Relaxed structures: LiRhS2

In LiRhS2, a fraction x of the Li atoms was replaced by Na. Every composition used one cell of 12 atoms with 3 of these sites, and the atoms and the lattice relaxed.

LiRhS2 (P-3m1), relaxed in HSE06 (our DFT code):
{"group": "P-3m1", "cell": {"a": 3.543, "c": 5.725}, "sites": [["Li", "1a", 0, 0, 0], ["Rh", "1b", 0, 0, 0.5], ["S", "2d", "1/3", "2/3", 0.7123]]}

LiRhS2 (P-3m1), relaxed in PBEsol (our DFT code):
{"group": "P-3m1", "cell": {"a": 3.556, "c": 5.588}, "sites": [["Li", "1a", 0, 0, 0], ["Rh", "1b", 0, 0, 0.5], ["S", "2d", "1/3", "2/3", 0.2878]]}

LiRhS2 (P-3m1), relaxed in rev-vdW-DF2 (VASP):
{"group": "P-3m1", "cell": {"a": 3.575, "c": 5.63}, "sites": [["Li", "1a", 0, 0, 0], ["Rh", "1b", 0, 0, 0.5], ["S", "2d", "1/3", "2/3", 0.284]]}

LiRhS2 (P-3m1), relaxed in SOGGA (VASP):
{"group": "P-3m1", "cell": {"a": 3.542, "c": 5.55}, "sites": [["Li", "1a", 0, 0, 0], ["Rh", "1b", 0, 0, 0.5], ["S", "2d", "1/3", "2/3", 0.2874]]}

LiRhS2 (P-3m1), relaxed in HSE12s (our DFT code):
{"group": "P-3m1", "cell": {"a": 3.528, "c": 5.753}, "sites": [["Li", "1a", 0, 0, 0], ["Rh", "1b", 0, 0, 0.5], ["S", "2d", "1/3", "2/3", 0.2873]]}

LiRhS2 (P-3m1), relaxed in AM05 (SIESTA):
{"group": "P-3m1", "cell": {"a": 3.558, "c": 5.674}, "sites": [["Li", "1a", 0, 0, 0], ["Rh", "1b", 0, 0, 0.5], ["S", "2d", "1/3", "2/3", 0.7108]]}

NaLi2Rh3S6 (R-3), relaxed in PBEsol (our DFT code):
{"group": "R-3", "cell": {"a": 6.177, "c": 17.666}, "sites": [["Li", "6c", 0, 0, 0.3333], ["Na", "3a", 0, 0, 0], ["Rh", "3b", 0, 0, 0.5], ["Rh", "6c", 0, 0, 0.1657], ["S", "18f", 0.0021, 0.6619, 0.9001]]}

NaLi2Rh3S6 (R-3), relaxed in r2SCAN (our DFT code):
{"group": "R-3", "cell": {"a": 6.192, "c": 17.934}, "sites": [["Li", "6c", 0, 0, 0.3333], ["Na", "3a", 0, 0, 0], ["Rh", "3b", 0, 0, 0.5], ["Rh", "6c", 0, 0, 0.1657], ["S", "18f", 0.0022, 0.3404, 0.9012]]}

NaLi2Rh3S6 (R-3), relaxed in rev-vdW-DF2 (VASP):
{"group": "R-3", "cell": {"a": 6.209, "c": 17.745}, "sites": [["Li", "6c", 0, 0, 0.3334], ["Na", "3a", 0, 0, 0], ["Rh", "3b", 0, 0, 0.5], ["Rh", "6c", 0, 0, 0.1657], ["S", "18f", 0.0022, 0.6616, 0.9015]]}

NaLi2Rh3S6 (R-3), relaxed in SOGGA (VASP):
{"group": "R-3", "cell": {"a": 6.151, "c": 17.587}, "sites": [["Li", "6c", 0, 0, 0.3333], ["Na", "3a", 0, 0, 0], ["Rh", "3b", 0, 0, 0.5], ["Rh", "6c", 0, 0, 0.1656], ["S", "18f", 0.0022, 0.6618, 0.9]]}

NaLi2Rh3S6 (R-3), relaxed in HSE12s (our DFT code):
{"group": "R-3", "cell": {"a": 6.136, "c": 18.039}, "sites": [["Li", "6c", 0, 0, 0.3332], ["Na", "3a", 0, 0, 0], ["Rh", "3b", 0, 0, 0.5], ["Rh", "6c", 0, 0, 0.1655], ["S", "18f", 0.0025, 0.6616, 0.9008]]}

NaLi2Rh3S6 (R-3), relaxed in AM05 (SIESTA):
{"group": "R-3", "cell": {"a": 6.181, "c": 17.884}, "sites": [["Li", "6c", 0, 0, 0.3334], ["Na", "3a", 0, 0, 0], ["Rh", "3b", 0, 0, 0.5], ["Rh", "6c", 0, 0, 0.1656], ["S", "18f", 0.0022, 0.3402, 0.8998]]}

Na2LiRh3S6 (R-3), relaxed in PBEsol (our DFT code):
{"group": "R-3", "cell": {"a": 6.196, "c": 18.338}, "sites": [["Li", "3b", 0, 0, 0.5], ["Na", "6c", 0, 0, 0.1669], ["Rh", "3a", 0, 0, 0], ["Rh", "6c", 0, 0, 0.3321], ["S", "18f", 0.0022, 0.6733, 0.6028]]}

Na2LiRh3S6 (R-3), relaxed in r2SCAN (our DFT code):
{"group": "R-3", "cell": {"a": 6.214, "c": 18.531}, "sites": [["Li", "3a", 0, 0, 0], ["Na", "6c", 0, 0, 0.3331], ["Rh", "3b", 0, 0, 0.5], ["Rh", "6c", 0, 0, 0.1678], ["S", "18f", 0.0022, 0.3288, 0.1014]]}

Na2LiRh3S6 (R-3), relaxed in SOGGA (VASP):
{"group": "R-3", "cell": {"a": 6.17, "c": 18.28}, "sites": [["Li", "3b", 0, 0, 0.5], ["Na", "6c", 0, 0, 0.1669], ["Rh", "3a", 0, 0, 0], ["Rh", "6c", 0, 0, 0.332], ["S", "18f", 0.0023, 0.6735, 0.603]]}

Na2LiRh3S6 (R-3), relaxed in HSE12s (our DFT code):
{"group": "R-3", "cell": {"a": 6.16, "c": 18.641}, "sites": [["Li", "3b", 0, 0, 0.5], ["Na", "6c", 0, 0, 0.167], ["Rh", "3a", 0, 0, 0], ["Rh", "6c", 0, 0, 0.3321], ["S", "18f", 0.0024, 0.6738, 0.6019]]}

NaRhS2 (P-3m1), relaxed in HSE06 (our DFT code):
{"group": "P-3m1", "cell": {"a": 3.583, "c": 6.363}, "sites": [["Na", "1a", 0, 0, 0], ["Rh", "1b", 0, 0, 0.5], ["S", "2d", "1/3", "2/3", 0.6872]]}

NaRhS2 (P-3m1), relaxed in PBEsol (our DFT code):
{"group": "P-3m1", "cell": {"a": 3.59, "c": 6.287}, "sites": [["Na", "1a", 0, 0, 0], ["Rh", "1b", 0, 0, 0.5], ["S", "2d", "1/3", "2/3", 0.6848]]}

NaRhS2 (P-3m1), relaxed in SOGGA (VASP):
{"group": "P-3m1", "cell": {"a": 3.576, "c": 6.27}, "sites": [["Na", "1a", 0, 0, 0], ["Rh", "1b", 0, 0, 0.5], ["S", "2d", "1/3", "2/3", 0.6842]]}

NaRhS2 (P-3m1), relaxed in HSE12s (our DFT code):
{"group": "P-3m1", "cell": {"a": 3.571, "c": 6.376}, "sites": [["Na", "1a", 0, 0, 0], ["Rh", "1b", 0, 0, 0.5], ["S", "2d", "1/3", "2/3", 0.312]]}

NaRhS2 (P-3m1), relaxed in AM05 (SIESTA):
{"group": "P-3m1", "cell": {"a": 3.595, "c": 6.336}, "sites": [["Na", "1a", 0, 0, 0], ["Rh", "1b", 0, 0, 0.5], ["S", "2d", "1/3", "2/3", 0.3152]]}
